Relaxed structures: P63/mmc Sr(0001) on R-3m KLaO2(0001)

3 cells of Sr(0001) on 4 of KLaO2(0001), with [01-10] along [1-210]; the film is strained by +0.0% and +0.0% in the plane and +0.0% along its normal. The learned potential PET-MAD placed the film on the substrate, for up to three pairs of terminations. DFT then relaxed up to 6 Å on each side of the interface, with the rest of the substrate held and the rest of the film rigid, and the same atoms of each slab alone.

The interface (K12La12O24Sr12), relaxed in r2SCAN+rVV10:
60
Lattice="-7.4066 0 0 3.7033 -6.4143 0 0 0 46.08" pbc="T T F"
K -2.017 -3.305 6.807
K -3.869 -0.098 6.807
O -0.113 -4.34 8.37
O -1.964 -1.133 8.37
O -3.646 -4.242 8.565
O -5.497 -1.035 8.565
La 1.856 -5.339 9.509
La 0.004 -2.132 9.509
La -1.868 -5.351 9.749
La -3.72 -2.144 9.749
O 1.79 -3.244 10.805
O -0.061 -0.036 10.805
O 0.042 -6.388 10.884
O -1.809 -3.181 10.884
K -3.703 -4.276 12.711
K 0 -4.276 12.711
K -5.555 -1.069 12.711
K -1.852 -1.069 12.711
O -1.852 -5.345 14.595
O 1.852 -5.345 14.595
O -3.703 -2.138 14.595
O 0 -2.138 14.595
La -1.852 -3.207 15.793
La 1.852 -3.207 15.793
La -3.703 0 15.793
La 0 0 15.793
O -3.703 -4.276 16.992
O 0 -4.276 16.992
O -5.555 -1.069 16.992
O -1.852 -1.069 16.992
K -1.852 -5.345 18.876
K 1.852 -5.345 18.876
K -3.703 -2.138 18.876
K 0 -2.138 18.876
O -1.907 -3.238 20.705
O -3.759 -0.03 20.705
O -3.633 -6.372 20.805
O -5.485 -3.165 20.804
La 0.009 -4.27 21.82
La -1.843 -1.063 21.822
La -3.716 -4.282 22.095
La -5.567 -1.075 22.095
O 1.778 -5.387 23.015
O -0.074 -2.18 23.015
O -1.722 -5.268 23.233
O -3.572 -2.061 23.236
K 0.169 -6.313 24.767
K -1.681 -3.107 24.766
Sr -3.713 -6.391 28.641
Sr -0.007 -4.255 28.928
Sr -3.722 -2.12 28.862
Sr -1.281 -6.408 32.28
Sr 2.467 -4.28 32.285
Sr -1.248 -2.099 32.28
Sr 3.679 -6.406 35.811
Sr -0.024 -4.267 35.811
Sr -3.728 -2.129 35.811
Sr -1.256 -6.395 39.261
Sr 2.448 -4.257 39.261
Sr -1.256 -2.119 39.261

The strained slab of P63/mmc Sr(0001) alone (Sr12), relaxed in r2SCAN+rVV10:
12
Lattice="-7.4066 0 0 3.7033 -6.4143 0 0 0 24" pbc="T T F"
Sr 3.675 -6.396 6.794
Sr -0.028 -4.258 6.794
Sr -3.732 -2.12 6.794
Sr -1.267 -6.399 10.242
Sr 2.437 -4.261 10.242
Sr -1.267 -2.123 10.242
Sr 3.672 -6.408 13.755
Sr -0.031 -4.269 13.755
Sr -3.734 -2.131 13.755
Sr -1.262 -6.397 17.206
Sr 2.441 -4.259 17.206
Sr -1.262 -2.121 17.206
